Relaxed surfaces of PPd5Be4 (R-3m)

Miller indices refer to the conventional cell with roughly a = 4.0 Å, c = 24.6 Å. A slab's termination, or an adsorbate's site, needn't be the most stable one. Unless it was free, the lattice is the bulk crystal's, which may come from another functional.

A (0001) slab (8 Be, 2 P and 10 Pd atoms), relaxed in RPBE:
20
Lattice="4.0822 0 0 0 7.0706 0 0 0 22.7936" pbc="T T F"
P 0 0.075 7.398
Pd 0 2.362 8.224
Pd 2.041 6.015 8.227
Be 2.041 1.237 8.83
Be 0 4.735 8.934
Pd 2.041 3.587 9.765
Pd 0 7.05 9.862
Be 0 2.395 10.489
Be 2.041 5.878 10.6
Pd 2.041 1.178 11.397
Pd 0 4.714 11.397
Be 2.041 3.549 12.194
Be 0 7.032 12.305
Pd 0 2.378 12.932
Pd 2.041 5.841 13.029
Be 0 4.693 13.86
Be 2.041 1.119 13.963
Pd 2.041 3.413 14.567
Pd 0 7.066 14.569
P 0 2.282 15.396

A (0001) slab with H added as an adsorbate (16 Be, 1 H, 4 P and 20 Pd atoms), relaxed in RPBE with the first 26 atoms held:
41
Lattice="4.0822 7.0706 0 -4.0822 7.0706 0 0 0 22.7936" pbc="T T F"
P 0 0.075 6.148
P 0 7.146 6.148
Pd 0 2.362 6.974
Pd -2.041 6.015 6.977
Pd 2.041 6.015 6.977
Pd 0 9.432 6.974
Be -2.041 8.308 7.58
Be 2.041 8.308 7.58
Be 0 4.735 7.684
Be 0 11.805 7.684
Pd -2.041 3.587 8.515
Pd 2.041 3.587 8.515
Pd 0 7.05 8.612
Pd 0 14.12 8.612
Be 0 2.395 9.239
Be 0 9.466 9.239
Be -2.041 5.878 9.35
Be 2.041 5.878 9.35
Pd 0 4.714 10.147
Pd -2.041 8.249 10.147
Pd 2.041 8.249 10.147
Pd 0 11.784 10.147
Be -2.041 3.549 10.944
Be 2.041 3.549 10.944
Be 0 7.032 11.055
Be 0 14.103 11.055
Pd 0.01 2.371 11.682
Pd -0.011 9.44 11.681
Pd -2.041 5.802 11.792
Pd 2.042 5.867 11.791
Be 0.038 4.674 12.569
Be -0.04 11.732 12.578
Be 2.047 8.143 12.743
Be -2.045 8.252 12.719
Pd -4.04 7.04 13.334
Pd -0.042 7.052 13.333
Pd 2.043 10.422 13.311
Pd -2.047 10.511 13.33
H -2.039 6.784 13.478
P -0.012 2.282 14.152
P 0.006 9.372 14.151

A (0001) slab with H added as an adsorbate (16 Be, 1 H, 4 P and 20 Pd atoms), relaxed in RPBE with the first 26 atoms held:
41
Lattice="4.0822 7.0706 0 -4.0822 7.0706 0 0 0 22.7936" pbc="T T F"
P 0 0.075 6.148
P 0 7.146 6.148
Pd 0 2.362 6.974
Pd -2.041 6.015 6.977
Pd 2.041 6.015 6.977
Pd 0 9.432 6.974
Be -2.041 8.308 7.58
Be 2.041 8.308 7.58
Be 0 4.735 7.684
Be 0 11.805 7.684
Pd -2.041 3.587 8.515
Pd 2.041 3.587 8.515
Pd 0 7.05 8.612
Pd 0 14.12 8.612
Be 0 2.395 9.239
Be 0 9.466 9.239
Be -2.041 5.878 9.35
Be 2.041 5.878 9.35
Pd 0 4.714 10.147
Pd -2.041 8.249 10.147
Pd 2.041 8.249 10.147
Pd 0 11.784 10.147
Be -2.041 3.549 10.944
Be 2.041 3.549 10.944
Be 0 7.032 11.055
Be 0 14.103 11.055
Pd -0.004 2.363 11.679
Pd 0.003 9.454 11.686
Pd -2.007 5.848 11.806
Pd 2.058 5.851 11.773
Be 0.047 4.692 12.57
Be -0.056 11.729 12.608
Be -2.005 8.237 12.703
Be 2.102 8.183 12.717
Pd 0.068 7.095 13.326
Pd -2.062 10.499 13.318
Pd 2.057 10.474 13.325
H -2.959 5.465 13.409
Pd -4.004 7.036 13.357
P -0.008 2.248 14.146
P -0.02 9.372 14.15

A (0001) slab with H added as an adsorbate (16 Be, 1 H, 4 P and 20 Pd atoms), relaxed in RPBE with the first 26 atoms held:
41
Lattice="4.0822 7.0706 0 -4.0822 7.0706 0 0 0 22.7936" pbc="T T F"
P 0 0.075 6.148
P 0 7.146 6.148
Pd 0 2.362 6.974
Pd -2.041 6.015 6.977
Pd 2.041 6.015 6.977
Pd 0 9.432 6.974
Be -2.041 8.308 7.58
Be 2.041 8.308 7.58
Be 0 4.735 7.684
Be 0 11.805 7.684
Pd -2.041 3.587 8.515
Pd 2.041 3.587 8.515
Pd 0 7.05 8.612
Pd 0 14.12 8.612
Be 0 2.395 9.239
Be 0 9.466 9.239
Be -2.041 5.878 9.35
Be 2.041 5.878 9.35
Pd 0 4.714 10.147
Pd -2.041 8.249 10.147
Pd 2.041 8.249 10.147
Pd 0 11.784 10.147
Be -2.041 3.549 10.944
Be 2.041 3.549 10.944
Be 0 7.032 11.055
Be 0 14.103 11.055
Pd 0.005 2.368 11.679
Pd -0.017 9.463 11.75
Pd -2.043 5.841 11.769
Pd 2.05 5.853 11.772
Be 0.005 4.726 12.594
Be -2.03 8.174 12.638
Be 2.073 8.161 12.642
Be 0.005 11.779 12.569
Pd 1.944 3.466 13.325
Pd -4.058 7.064 13.327
Pd -0.012 7.061 13.33
Pd 2.07 10.491 13.31
P -0.034 2.262 14.141
P 0.244 9.246 14.285
H -0.922 10.067 14.789

A (0001) slab with H added as an adsorbate (16 Be, 1 H, 4 P and 20 Pd atoms), relaxed in RPBE with the first 26 atoms held:
41
Lattice="4.0822 7.0706 0 -4.0822 7.0706 0 0 0 22.7936" pbc="T T F"
P 0 0.075 6.148
P 0 7.146 6.148
Pd 0 2.362 6.974
Pd -2.041 6.015 6.977
Pd 2.041 6.015 6.977
Pd 0 9.432 6.974
Be -2.041 8.308 7.58
Be 2.041 8.308 7.58
Be 0 4.735 7.684
Be 0 11.805 7.684
Pd -2.041 3.587 8.515
Pd 2.041 3.587 8.515
Pd 0 7.05 8.612
Pd 0 14.12 8.612
Be 0 2.395 9.239
Be 0 9.466 9.239
Be -2.041 5.878 9.35
Be 2.041 5.878 9.35
Pd 0 4.714 10.147
Pd -2.041 8.249 10.147
Pd 2.041 8.249 10.147
Pd 0 11.784 10.147
Be -2.041 3.549 10.944
Be 2.041 3.549 10.944
Be 0 7.032 11.055
Be 0 14.103 11.055
Pd 0 2.385 11.734
Pd 0 9.457 11.685
Pd -2.038 5.844 11.771
Pd 2.038 5.844 11.771
Be 0 4.736 12.544
Be -2.03 8.175 12.635
Be 2.03 8.176 12.635
Be 0 11.83 12.602
Pd 0 7.067 13.323
Pd -2.004 10.48 13.325
Pd 2.004 10.48 13.325
Pd 0 14.134 13.324
P 0 9.322 14.153
P 0 2.613 14.278
H 0.001 1.26 14.904

A (0001) slab with S added as an adsorbate (16 Be, 4 P, 20 Pd and 1 S atoms), relaxed in RPBE with the first 26 atoms held:
41
Lattice="4.0822 7.0706 0 -4.0822 7.0706 0 0 0 22.7936" pbc="T T F"
P 0 0.075 6.148
P 0 7.146 6.148
Pd 0 2.362 6.974
Pd -2.041 6.015 6.977
Pd 2.041 6.015 6.977
Pd 0 9.432 6.974
Be -2.041 8.308 7.58
Be 2.041 8.308 7.58
Be 0 4.735 7.684
Be 0 11.805 7.684
Pd -2.041 3.587 8.515
Pd 2.041 3.587 8.515
Pd 0 7.05 8.612
Pd 0 14.12 8.612
Be 0 2.395 9.239
Be 0 9.466 9.239
Be -2.041 5.878 9.35
Be 2.041 5.878 9.35
Pd 0 4.714 10.147
Pd -2.041 8.249 10.147
Pd 2.041 8.249 10.147
Pd 0 11.784 10.147
Be -2.041 3.549 10.944
Be 2.041 3.549 10.944
Be 0 7.032 11.055
Be 0 14.103 11.055
Pd 0.008 2.395 11.684
Pd -0.016 9.454 11.661
Pd -2.001 5.841 11.768
Pd 2.078 5.827 11.854
Be -2.091 8.154 12.527
Be 2.135 8.231 12.618
Be 0.056 11.723 12.604
Be -0.026 4.771 12.844
Pd -3.993 7.059 13.325
Pd 2.082 10.499 13.304
Pd 0.043 7.324 13.357
Pd -2.012 10.368 13.362
P -0.066 2.233 14.15
P 0.088 9.577 14.179
S 1.227 5.486 14.307

A (0001) slab with S added as an adsorbate (16 Be, 4 P, 20 Pd and 1 S atoms), relaxed in RPBE with the first 26 atoms held:
41
Lattice="4.0822 7.0706 0 -4.0822 7.0706 0 0 0 22.7936" pbc="T T F"
P 0 0.075 6.148
P 0 7.146 6.148
Pd 0 2.362 6.974
Pd -2.041 6.015 6.977
Pd 2.041 6.015 6.977
Pd 0 9.432 6.974
Be -2.041 8.308 7.58
Be 2.041 8.308 7.58
Be 0 4.735 7.684
Be 0 11.805 7.684
Pd -2.041 3.587 8.515
Pd 2.041 3.587 8.515
Pd 0 7.05 8.612
Pd 0 14.12 8.612
Be 0 2.395 9.239
Be 0 9.466 9.239
Be -2.041 5.878 9.35
Be 2.041 5.878 9.35
Pd 0 4.714 10.147
Pd -2.041 8.249 10.147
Pd 2.041 8.249 10.147
Pd 0 11.784 10.147
Be -2.041 3.549 10.944
Be 2.041 3.549 10.944
Be 0 7.032 11.055
Be 0 14.103 11.055
Pd 0.016 2.372 11.688
Pd -0.016 9.443 11.688
Pd -2.041 5.845 11.756
Pd 2.041 5.824 11.818
Be -0.061 4.699 12.578
Be -2.041 8.243 12.646
Be 0.061 11.769 12.578
Pd -3.994 7.101 13.327
Pd -0.088 7.101 13.327
Pd -2.041 10.506 13.342
Pd 2.041 10.507 13.328
Be 2.041 8.188 13.517
P 0 2.384 14.155
P 0 9.455 14.155
S 2.041 6.236 14.353

A (0001) slab with S added as an adsorbate (16 Be, 4 P, 20 Pd and 1 S atoms), relaxed in RPBE with the first 26 atoms held:
41
Lattice="4.0822 7.0706 0 -4.0822 7.0706 0 0 0 22.7936" pbc="T T F"
P 0 0.075 6.148
P 0 7.146 6.148
Pd 0 2.362 6.974
Pd -2.041 6.015 6.977
Pd 2.041 6.015 6.977
Pd 0 9.432 6.974
Be -2.041 8.308 7.58
Be 2.041 8.308 7.58
Be 0 4.735 7.684
Be 0 11.805 7.684
Pd -2.041 3.587 8.515
Pd 2.041 3.587 8.515
Pd 0 7.05 8.612
Pd 0 14.12 8.612
Be 0 2.395 9.239
Be 0 9.466 9.239
Be -2.041 5.878 9.35
Be 2.041 5.878 9.35
Pd 0 4.714 10.147
Pd -2.041 8.249 10.147
Pd 2.041 8.249 10.147
Pd 0 11.784 10.147
Be -2.041 3.549 10.944
Be 2.041 3.549 10.944
Be 0 7.032 11.055
Be 0 14.103 11.055
Pd -0.008 9.408 11.627
Pd 0.031 2.437 11.796
Pd -2.014 5.834 11.769
Pd 2.023 5.871 11.772
Be 0.004 11.947 12.51
Be -1.998 8.172 12.553
Be 1.975 8.191 12.629
Be 0.09 4.611 12.934
Pd -0.044 7.044 13.334
Pd -4.018 7.158 13.341
Pd -1.692 10.548 13.336
Pd 1.895 10.515 13.299
P 0.115 9.213 14.211
P -0.401 2.275 14.287
S 0.68 4.056 14.917
